Relaxed surfaces of SiAs2Te4 (R-3m)

Miller indices refer to the conventional cell with roughly a = 4.1 Å, c = 40.7 Å. A slab's termination, or an adsorbate's site, needn't be the most stable one. Unless it was free, the lattice is the bulk crystal's, which may come from another functional.

A (0001) slab (2 As, 1 Si and 4 Te atoms), relaxed in RPBE:
7
Lattice="4.0875 0 0 -2.0437 3.5398 0 0 0 24.4808" pbc="T T F"
Te 0 0 7.033
As 0 2.36 8.626
Te 2.044 1.18 10.57
Si 0 0 12.24
Te 0 2.36 13.911
As 2.044 1.18 15.855
Te 0 0 17.448

A (0001) slab with N added as an adsorbate (6 As, 1 N, 3 Si and 12 Te atoms), relaxed in RPBE with the first 15 atoms held:
22
Lattice="0 7.0797 0 -6.1312 3.5398 0 0 0 24.4808" pbc="T T F"
Te 0 0 5.783
Te -2.044 3.54 5.783
Te -4.087 7.08 5.783
As -4.087 2.36 7.376
As 0 2.36 7.376
As -2.044 5.9 7.376
Te -2.044 1.18 9.32
Te -4.087 4.72 9.32
Te 0 4.72 9.32
Si 0 0 10.99
Si -2.044 3.54 10.99
Si -4.087 7.08 10.99
Te -4.087 2.36 12.661
Te 0 2.36 12.661
Te -2.044 5.9 12.661
As -4.042 4.817 14.707
As -6.092 8.354 14.692
As -1.836 1.284 15.454
Te -5.828 3.386 16.406
Te -4.294 6.986 16.356
Te -2.035 4.288 16.653
N -1.645 2.337 16.891

A (0001) slab with N added as an adsorbate (6 As, 1 N, 3 Si and 12 Te atoms), relaxed in RPBE with the first 15 atoms held:
22
Lattice="0 7.0797 0 -6.1312 3.5398 0 0 0 24.4808" pbc="T T F"
Te 0 0 5.783
Te -2.044 3.54 5.783
Te -4.087 7.08 5.783
As -4.087 2.36 7.376
As 0 2.36 7.376
As -2.044 5.9 7.376
Te -2.044 1.18 9.32
Te -4.087 4.72 9.32
Te 0 4.72 9.32
Si 0 0 10.99
Si -2.044 3.54 10.99
Si -4.087 7.08 10.99
Te -4.087 2.36 12.661
Te 0 2.36 12.661
Te -2.044 5.9 12.661
N -2.808 2.521 17.337
As -1.249 1.621 18.072
As -2.808 4.321 18.072
As -4.367 8.701 18.073
Te -4.865 3.709 19.717
Te -0.75 3.709 19.716
Te -2.807 7.225 19.717

A (0001) slab (6 As, 3 Si and 12 Te atoms), relaxed in RPBE with the first 15 atoms held:
21
Lattice="0 7.0797 0 -6.1312 3.5398 0 0 0 24.4808" pbc="T T F"
Te 0 0 5.783
Te -2.044 3.54 5.783
Te -4.087 7.08 5.783
As -4.087 2.36 7.376
As 0 2.36 7.376
As -2.044 5.9 7.376
Te -2.044 1.18 9.32
Te -4.087 4.72 9.32
Te 0 4.72 9.32
Si 0 0 10.99
Si -2.044 3.54 10.99
Si -4.087 7.08 10.99
Te -4.087 2.36 12.661
Te 0 2.36 12.661
Te -2.044 5.9 12.661
As -2.051 1.197 14.624
As -4.093 4.74 14.588
As -0.013 4.742 14.609
Te -0.004 0.008 16.201
Te -2.044 3.546 16.205
Te -4.089 7.09 16.198

A (0001) slab with O added as an adsorbate (6 As, 1 O, 3 Si and 12 Te atoms), relaxed in RPBE with the first 15 atoms held:
22
Lattice="0 7.0797 0 -6.1312 3.5398 0 0 0 24.4808" pbc="T T F"
Te 0 0 5.783
Te -2.044 3.54 5.783
Te -4.087 7.08 5.783
As -4.087 2.36 7.376
As 0 2.36 7.376
As -2.044 5.9 7.376
Te -2.044 1.18 9.32
Te -4.087 4.72 9.32
Te 0 4.72 9.32
Si 0 0 10.99
Si -2.044 3.54 10.99
Si -4.087 7.08 10.99
Te -4.087 2.36 12.661
Te 0 2.36 12.661
Te -2.044 5.9 12.661
As -2.043 8.009 14.616
As -4.153 4.55 14.798
As -6.076 8.09 14.779
Te -4.034 6.976 16.284
Te -0.069 6.971 16.3
Te -2.05 3.822 16.574
O -2.031 5.495 17.499

A (0001) slab with O added as an adsorbate (6 As, 1 O, 3 Si and 12 Te atoms), relaxed in RPBE with the first 15 atoms held:
22
Lattice="0 7.0797 0 -6.1312 3.5398 0 0 0 24.4808" pbc="T T F"
Te 0 0 5.783
Te -2.044 3.54 5.783
Te -4.087 7.08 5.783
As -4.087 2.36 7.376
As 0 2.36 7.376
As -2.044 5.9 7.376
Te -2.044 1.18 9.32
Te -4.087 4.72 9.32
Te 0 4.72 9.32
Si 0 0 10.99
Si -2.044 3.54 10.99
Si -4.087 7.08 10.99
Te -4.087 2.36 12.661
Te 0 2.36 12.661
Te -2.044 5.9 12.661
O -2.042 1.974 14.994
As -0.42 1.273 15.552
As -3.635 8.316 15.632
As -2.044 4.503 16.067
Te -4.072 3.296 17.344
Te -6.116 6.85 17.307
Te -2.034 6.807 17.463

A (0001) slab with CO added as an adsorbate (6 As, 1 C, 1 O, 3 Si and 12 Te atoms), relaxed in RPBE with the first 15 atoms held:
23
Lattice="0 7.0797 0 -6.1312 3.5398 0 0 0 24.4808" pbc="T T F"
Te 0 0 5.783
Te -2.044 3.54 5.783
Te -4.087 7.08 5.783
As -4.087 2.36 7.376
As 0 2.36 7.376
As -2.044 5.9 7.376
Te -2.044 1.18 9.32
Te -4.087 4.72 9.32
Te 0 4.72 9.32
Si 0 0 10.99
Si -2.044 3.54 10.99
Si -4.087 7.08 10.99
Te -4.087 2.36 12.661
Te 0 2.36 12.661
Te -2.044 5.9 12.661
As -2.043 1.18 14.606
As -4.089 4.719 14.604
As 0 4.719 14.607
Te 0 0.001 16.199
Te -2.044 3.539 16.2
Te -4.087 7.079 16.2
C -6.026 3.645 20.856
O -5.803 4.597 21.442

A (0001) slab with C added as an adsorbate (6 As, 1 C, 3 Si and 12 Te atoms), relaxed in RPBE with the first 15 atoms held:
22
Lattice="0 7.0797 0 -6.1312 3.5398 0 0 0 24.4808" pbc="T T F"
Te 0 0 5.783
Te -2.044 3.54 5.783
Te -4.087 7.08 5.783
As -4.087 2.36 7.376
As 0 2.36 7.376
As -2.044 5.9 7.376
Te -2.044 1.18 9.32
Te -4.087 4.72 9.32
Te 0 4.72 9.32
Si 0 0 10.99
Si -2.044 3.54 10.99
Si -4.087 7.08 10.99
Te -4.087 2.36 12.661
Te 0 2.36 12.661
Te -2.044 5.9 12.661
As -2.044 1.18 13.912
As -6.076 8.227 17.632
As -4.234 4.061 18.505
Te -4.677 6.639 19.13
C -0.805 5.253 19.224
Te -0.38 7.232 19.804
Te -2.249 4.241 20.415

A (0001) slab with C added as an adsorbate (6 As, 1 C, 3 Si and 12 Te atoms), relaxed in RPBE with the first 15 atoms held:
22
Lattice="0 7.0797 0 -6.1312 3.5398 0 0 0 24.4808" pbc="T T F"
Te 0 0 5.783
Te -2.044 3.54 5.783
Te -4.087 7.08 5.783
As -4.087 2.36 7.376
As 0 2.36 7.376
As -2.044 5.9 7.376
Te -2.044 1.18 9.32
Te -4.087 4.72 9.32
Te 0 4.72 9.32
Si 0 0 10.99
Si -2.044 3.54 10.99
Si -4.087 7.08 10.99
Te -4.087 2.36 12.661
Te 0 2.36 12.661
Te -2.044 5.9 12.661
As 0 4.72 13.912
Te -2.471 6.922 17.767
As -3.334 4.643 18.688
As -1.128 0.908 19.767
C -2.395 4.466 20.252
Te -1.112 5.808 21.239
Te -2.708 2.602 21.277

A (0001) slab with C added as an adsorbate (6 As, 1 C, 3 Si and 12 Te atoms, net moment 0.4 μB), relaxed in RPBE with the first 15 atoms held:
22
Lattice="0 7.0797 0 -6.1312 3.5398 0 0 0 24.4808" pbc="T T F"
Te 0 0 5.783
Te -2.044 3.54 5.783
Te -4.087 7.08 5.783
As -4.087 2.36 7.376
As 0 2.36 7.376
As -2.044 5.9 7.376
Te -2.044 1.18 9.32
Te -4.087 4.72 9.32
Te 0 4.72 9.32
Si 0 0 10.99
Si -2.044 3.54 10.99
Si -4.087 7.08 10.99
Te -4.087 2.36 12.661
Te 0 2.36 12.661
Te -2.044 5.9 12.661
As -2.042 1.223 14.522
As -4.128 4.696 14.522
As -6.093 8.24 14.522
Te -2.045 3.793 16.273
Te -3.869 6.952 16.272
Te -0.22 6.953 16.27
C -2.047 5.898 16.801

A (0001) slab with C added as an adsorbate (6 As, 1 C, 3 Si and 12 Te atoms), relaxed in RPBE with the first 15 atoms held:
22
Lattice="0 7.0797 0 -6.1312 3.5398 0 0 0 24.4808" pbc="T T F"
Te 0 0 5.783
Te -2.044 3.54 5.783
Te -4.087 7.08 5.783
As -4.087 2.36 7.376
As 0 2.36 7.376
As -2.044 5.9 7.376
Te -2.044 1.18 9.32
Te -4.087 4.72 9.32
Te 0 4.72 9.32
Si 0 0 10.99
Si -2.044 3.54 10.99
Si -4.087 7.08 10.99
Te -4.087 2.36 12.661
Te 0 2.36 12.661
Te -2.044 5.9 12.661
C -4.077 2.383 14.836
As -2.437 1.439 15.62
As -4.078 4.283 15.604
As -5.714 8.52 15.623
Te -6.083 3.555 17.256
Te -2.073 3.554 17.255
Te -4.075 7.143 17.264

A (0001) slab with H added as an adsorbate (6 As, 1 H, 3 Si and 12 Te atoms), relaxed in RPBE with the first 15 atoms held:
22
Lattice="0 7.0797 0 -6.1312 3.5398 0 0 0 24.4808" pbc="T T F"
Te 0 0 5.783
Te -2.044 3.54 5.783
Te -4.087 7.08 5.783
As -4.087 2.36 7.376
As 0 2.36 7.376
As -2.044 5.9 7.376
Te -2.044 1.18 9.32
Te -4.087 4.72 9.32
Te 0 4.72 9.32
Si 0 0 10.99
Si -2.044 3.54 10.99
Si -4.087 7.08 10.99
Te -4.087 2.36 12.661
Te 0 2.36 12.661
Te -2.044 5.9 12.661
As -0.007 4.711 14.652
As -2.055 8.257 14.652
As -4.102 4.71 16.066
Te -1.638 3.289 16.44
Te -0.435 6.828 16.438
Te -4.101 7.555 16.44
H -4.099 4.713 17.607

A (0001) slab with H added as an adsorbate (6 As, 1 H, 3 Si and 12 Te atoms), relaxed in RPBE with the first 15 atoms held:
22
Lattice="0 7.0797 0 -6.1312 3.5398 0 0 0 24.4808" pbc="T T F"
Te 0 0 5.783
Te -2.044 3.54 5.783
Te -4.087 7.08 5.783
As -4.087 2.36 7.376
As 0 2.36 7.376
As -2.044 5.9 7.376
Te -2.044 1.18 9.32
Te -4.087 4.72 9.32
Te 0 4.72 9.32
Si 0 0 10.99
Si -2.044 3.54 10.99
Si -4.087 7.08 10.99
Te -4.087 2.36 12.661
Te 0 2.36 12.661
Te -2.044 5.9 12.661
As -0.009 4.684 14.618
As -4.06 4.75 14.621
As -2.126 1.228 14.656
Te -1.997 3.498 16.189
Te -4.026 7.06 16.189
Te -5.942 3.431 16.449
H -4.533 2.638 17.084

A (0001) slab with H added as an adsorbate (6 As, 1 H, 3 Si and 12 Te atoms), relaxed in RPBE with the first 15 atoms held:
22
Lattice="0 7.0797 0 -6.1312 3.5398 0 0 0 24.4808" pbc="T T F"
Te 0 0 5.783
Te -2.044 3.54 5.783
Te -4.087 7.08 5.783
As -4.087 2.36 7.376
As 0 2.36 7.376
As -2.044 5.9 7.376
Te -2.044 1.18 9.32
Te -4.087 4.72 9.32
Te 0 4.72 9.32
Si 0 0 10.99
Si -2.044 3.54 10.99
Si -4.087 7.08 10.99
Te -4.087 2.36 12.661
Te 0 2.36 12.661
Te -2.044 5.9 12.661
As 0 6.143 14.422
H 0 4.618 14.699
As -2.04 2.444 18.33
As -4.09 5.984 18.33
Te -2.299 4.658 19.76
Te -6.13 5.105 19.77
Te -3.83 8.198 19.76

A (0001) slab with H added as an adsorbate (6 As, 1 H, 3 Si and 12 Te atoms), relaxed in RPBE with the first 15 atoms held:
22
Lattice="0 7.0797 0 -6.1312 3.5398 0 0 0 24.4808" pbc="T T F"
Te 0 0 5.783
Te -2.044 3.54 5.783
Te -4.087 7.08 5.783
As -4.087 2.36 7.376
As 0 2.36 7.376
As -2.044 5.9 7.376
Te -2.044 1.18 9.32
Te -4.087 4.72 9.32
Te 0 4.72 9.32
Si 0 0 10.99
Si -2.044 3.54 10.99
Si -4.087 7.08 10.99
Te -4.087 2.36 12.661
Te 0 2.36 12.661
Te -2.044 5.9 12.661
As -2.161 8.198 14.123
As -6.099 8.058 15.042
As -4.15 4.441 15.945
Te -4.012 7.196 16.372
Te -1.77 3.566 16.755
Te -5.309 3.784 18.237
H -4.556 4.996 19.131

A (0001) slab (2 As, 1 Si and 4 Te atoms), relaxed in RPBE:
7
Lattice="4.0609 0 0 -2.0304 3.5168 0 0 0 24.5722" pbc="T T F"
Te 0 0 7.058
As 0 2.345 8.659
Te 2.03 1.172 10.61
Si 0 0 12.286
Te 0 2.345 13.962
As 2.03 1.172 15.913
Te 0 0 17.514

A (0001) slab with O added as an adsorbate (6 As, 1 O, 3 Si and 12 Te atoms), relaxed in RPBE with the first 15 atoms held:
22
Lattice="0 7.0337 0 -6.0913 3.5168 0 0 0 24.5722" pbc="T T F"
Te 0 0 5.808
Te -2.03 3.517 5.808
Te -4.061 7.034 5.808
As -4.061 2.345 7.409
As 0 2.345 7.409
As -2.03 5.861 7.409
Te -2.03 1.172 9.36
Te -4.061 4.689 9.36
Te 0 4.689 9.36
Si 0 0 11.036
Si -2.03 3.517 11.036
Si -4.061 7.034 11.036
Te -4.061 2.345 12.712
Te 0 2.345 12.712
Te -2.03 5.861 12.712
As -2.21 8.308 14.721
As -0.159 4.725 14.868
As -4.17 4.809 14.865
Te -2.143 3.507 16.376
Te -4.109 7.133 16.374
Te -5.838 3.375 16.664
O -4.376 2.539 17.582

A (0001) slab with O added as an adsorbate (6 As, 1 O, 3 Si and 12 Te atoms), relaxed in RPBE with the first 15 atoms held:
22
Lattice="0 7.0337 0 -6.0913 3.5168 0 0 0 24.5722" pbc="T T F"
Te 0 0 5.808
Te -2.03 3.517 5.808
Te -4.061 7.034 5.808
As -4.061 2.345 7.409
As 0 2.345 7.409
As -2.03 5.861 7.409
Te -2.03 1.172 9.36
Te -4.061 4.689 9.36
Te 0 4.689 9.36
Si 0 0 11.036
Si -2.03 3.517 11.036
Si -4.061 7.034 11.036
Te -4.061 2.345 12.712
Te 0 2.345 12.712
Te -2.03 5.861 12.712
As -0.045 4.666 14.794
As -4.074 4.734 14.955
As -2.005 8.179 14.954
Te -2.044 3.512 16.353
Te -4.091 7.309 16.556
Te -5.868 10.39 16.556
O -4.362 9.21 17.435

A (0001) slab with O added as an adsorbate (6 As, 1 O, 3 Si and 12 Te atoms), relaxed in RPBE with the first 15 atoms held:
22
Lattice="0 7.0337 0 -6.0913 3.5168 0 0 0 24.5722" pbc="T T F"
Te 0 0 5.808
Te -2.03 3.517 5.808
Te -4.061 7.034 5.808
As -4.061 2.345 7.409
As 0 2.345 7.409
As -2.03 5.861 7.409
Te -2.03 1.172 9.36
Te -4.061 4.689 9.36
Te 0 4.689 9.36
Si 0 0 11.036
Si -2.03 3.517 11.036
Si -4.061 7.034 11.036
Te -4.061 2.345 12.712
Te 0 2.345 12.712
Te -2.03 5.861 12.712
O -3.406 4.311 15.046
As -3.219 6.061 15.639
As -4.833 3.287 15.664
As -1.228 3.054 16.138
Te -3.281 1.895 17.409
Te -1.245 5.417 17.399
Te -5.324 5.421 17.529

A (0001) slab (6 As, 3 Si and 12 Te atoms), relaxed in RPBE with the first 15 atoms held:
21
Lattice="0 7.0337 0 -6.0913 3.5168 0 0 0 24.5722" pbc="T T F"
Te 0 0 5.808
Te -2.03 3.517 5.808
Te -4.061 7.034 5.808
As -4.061 2.345 7.409
As 0 2.345 7.409
As -2.03 5.861 7.409
Te -2.03 1.172 9.36
Te -4.061 4.689 9.36
Te 0 4.689 9.36
Si 0 0 11.036
Si -2.03 3.517 11.036
Si -4.061 7.034 11.036
Te -4.061 2.345 12.712
Te 0 2.345 12.712
Te -2.03 5.861 12.712
As -2.033 1.174 14.667
As -4.062 4.69 14.663
As -0.001 4.692 14.673
Te -0.001 0.002 16.271
Te -2.033 3.519 16.27
Te -4.063 7.035 16.27

A (0001) slab with CO added as an adsorbate (6 As, 1 C, 1 O, 3 Si and 12 Te atoms), relaxed in RPBE with the first 15 atoms held:
23
Lattice="0 7.0337 0 -6.0913 3.5168 0 0 0 24.5722" pbc="T T F"
Te 0 0 5.808
Te -2.03 3.517 5.808
Te -4.061 7.034 5.808
As -4.061 2.345 7.409
As 0 2.345 7.409
As -2.03 5.861 7.409
Te -2.03 1.172 9.36
Te -4.061 4.689 9.36
Te 0 4.689 9.36
Si 0 0 11.036
Si -2.03 3.517 11.036
Si -4.061 7.034 11.036
Te -4.061 2.345 12.712
Te 0 2.345 12.712
Te -2.03 5.861 12.712
As -2.03 1.172 14.667
As -4.062 4.689 14.666
As 0 4.688 14.667
Te 0 0 16.271
Te -2.03 3.516 16.271
Te -4.061 7.033 16.271
C -5.999 3.566 20.921
O -5.775 4.547 21.455

A (0001) slab with C added as an adsorbate (6 As, 1 C, 3 Si and 12 Te atoms), relaxed in RPBE with the first 15 atoms held:
22
Lattice="0 7.0337 0 -6.0913 3.5168 0 0 0 24.5722" pbc="T T F"
Te 0 0 5.808
Te -2.03 3.517 5.808
Te -4.061 7.034 5.808
As -4.061 2.345 7.409
As 0 2.345 7.409
As -2.03 5.861 7.409
Te -2.03 1.172 9.36
Te -4.061 4.689 9.36
Te 0 4.689 9.36
Si 0 0 11.036
Si -2.03 3.517 11.036
Si -4.061 7.034 11.036
Te -4.061 2.345 12.712
Te 0 2.345 12.712
Te -2.03 5.861 12.712
As -2.031 1.172 13.982
As -6.077 8.163 17.79
As -4.22 4.007 18.665
Te -4.648 6.596 19.278
C -0.826 5.201 19.399
Te -0.389 7.172 19.992
Te -2.263 4.184 20.593

A (0001) slab with C added as an adsorbate (6 As, 1 C, 3 Si and 12 Te atoms), relaxed in RPBE with the first 15 atoms held:
22
Lattice="0 7.0337 0 -6.0913 3.5168 0 0 0 24.5722" pbc="T T F"
Te 0 0 5.808
Te -2.03 3.517 5.808
Te -4.061 7.034 5.808
As -4.061 2.345 7.409
As 0 2.345 7.409
As -2.03 5.861 7.409
Te -2.03 1.172 9.36
Te -4.061 4.689 9.36
Te 0 4.689 9.36
Si 0 0 11.036
Si -2.03 3.517 11.036
Si -4.061 7.034 11.036
Te -4.061 2.345 12.712
Te 0 2.345 12.712
Te -2.03 5.861 12.712
As -2.031 1.172 13.982
Te -5.653 6.901 17.994
As -4.811 4.628 18.948
As -0.96 4.45 19.956
C -5.794 4.456 20.487
Te -1.03 2.271 21.426
Te -5.515 9.63 21.528

A (0001) slab with C added as an adsorbate (6 As, 1 C, 3 Si and 12 Te atoms, net moment 1.3 μB), relaxed in RPBE with the first 15 atoms held:
22
Lattice="0 7.0337 0 -6.0913 3.5168 0 0 0 24.5722" pbc="T T F"
Te 0 0 5.808
Te -2.03 3.517 5.808
Te -4.061 7.034 5.808
As -4.061 2.345 7.409
As 0 2.345 7.409
As -2.03 5.861 7.409
Te -2.03 1.172 9.36
Te -4.061 4.689 9.36
Te 0 4.689 9.36
Si 0 0 11.036
Si -2.03 3.517 11.036
Si -4.061 7.034 11.036
Te -4.061 2.345 12.712
Te 0 2.345 12.712
Te -2.03 5.861 12.712
As -4.001 4.669 14.624
As -2.033 8.204 14.613
As -6.079 8.268 14.624
Te -1.802 3.398 16.361
Te -6.08 3.775 16.362
Te -4.262 6.918 16.351
C -6.071 5.873 16.953

A (0001) slab with C added as an adsorbate (6 As, 1 C, 3 Si and 12 Te atoms), relaxed in RPBE with the first 15 atoms held:
22
Lattice="0 7.0337 0 -6.0913 3.5168 0 0 0 24.5722" pbc="T T F"
Te 0 0 5.808
Te -2.03 3.517 5.808
Te -4.061 7.034 5.808
As -4.061 2.345 7.409
As 0 2.345 7.409
As -2.03 5.861 7.409
Te -2.03 1.172 9.36
Te -4.061 4.689 9.36
Te 0 4.689 9.36
Si 0 0 11.036
Si -2.03 3.517 11.036
Si -4.061 7.034 11.036
Te -4.061 2.345 12.712
Te 0 2.345 12.712
Te -2.03 5.861 12.712
C -6.076 5.882 14.887
As -1.62 1.423 15.68
As -4.438 4.939 15.673
As -6.076 7.776 15.662
Te -1.98 3.53 17.326
Te -6.072 3.573 17.332
Te -4.082 7.043 17.324
